Relaxed structures from a DFT study of the etch step (*Ge)SiF3 + *Ge-F → *Ge + *Ge + SiF4(g) (SiF4 leaving, with a neighbour's F; once the site has reacted with 2 F2; Ge in place of two of the site's Si neighbours) on Si(100)-(2×1), with one F on each dimer atom

They can include metastable forms and reference structures, such as a clean host or a free molecule. Learned potentials proposed many of the starting structures, and made any amorphous part.

A slab (F8Ge2H16Si53), relaxed in r2SCAN+rVV10 with the first 32 atoms held:
79
Lattice="10.8715 0 0 0 10.8715 0 0 0 25" pbc="T T F"
H 0.806 0.806 6.004
H 6.24 0.804 6
H 1.912 1.912 6.004
H 7.35 1.914 6
H 3.523 3.523 6.004
H 8.957 3.522 6
H 4.63 4.63 6.004
H 10.068 4.632 6
H 0.804 6.24 6
H 6.241 6.241 6.004
H 1.914 7.35 6
H 7.348 7.348 6.004
H 3.522 8.957 6
H 8.959 8.959 6.004
H 4.632 10.068 6
H 10.066 10.066 6.004
Si 0 0 6.927
Si 5.436 0 6.927
Si 2.718 2.718 6.927
Si 8.154 2.718 6.927
Si 0 5.436 6.927
Si 5.436 5.436 6.927
Si 2.718 8.154 6.927
Si 8.154 8.154 6.927
Si 4.077 1.359 8.286
Si 9.513 1.359 8.286
Si 1.359 4.077 8.286
Si 6.795 4.077 8.286
Si 4.077 6.795 8.286
Si 9.513 6.795 8.286
Si 1.359 9.513 8.286
Si 6.795 9.513 8.286
Si 8.137 0.017 9.641
Si 5.477 2.676 9.627
Si 10.867 2.735 9.643
Si 2.69 5.464 9.642
Si 5.418 8.158 9.643
Si 10.866 8.16 9.633
Si 8.169 5.419 9.658
Si 2.735 10.857 9.658
Si 4.096 4.058 10.874
Si 1.374 1.386 10.964
Si 1.325 6.828 11.036
Si 6.767 6.78 10.965
Si 9.499 9.527 10.957
Si 6.81 1.344 11.074
Si 9.545 4.081 11.063
Si 4.073 9.48 11.063
Si 10.869 0.031 12.278
Si 2.769 2.772 12.272
Si 5.381 5.385 12.272
Si 8.123 8.157 12.278
Si 8.199 2.714 12.439
Si 5.44 10.825 12.439
Si 0.011 5.476 12.457
Si 2.678 8.142 12.457
Si 4.035 1.376 13.679
Si 6.777 4.118 13.679
Si 9.438 6.86 13.736
Si 1.294 9.587 13.736
Si 9.626 1.371 13.769
Ge 1.674 4.302 13.773
Ge 3.85 6.478 13.774
Si 6.783 9.399 13.769
Si 2.24 0.527 14.928
Si 7.627 5.913 14.929
Si 10.355 8.67 14.929
Si 0.642 2.358 14.959
Si 5.416 2.737 14.986
Si 5.796 7.511 14.96
Si 8.644 10.381 14.955
F 6.361 1.792 15.859
F 4.551 3.603 16.007
F 2.652 0.143 16.429
F 8.012 5.5 16.429
F 10.742 8.283 16.436
F 0.218 2.662 16.471
F 5.491 7.936 16.471
F 8.319 10.706 16.485
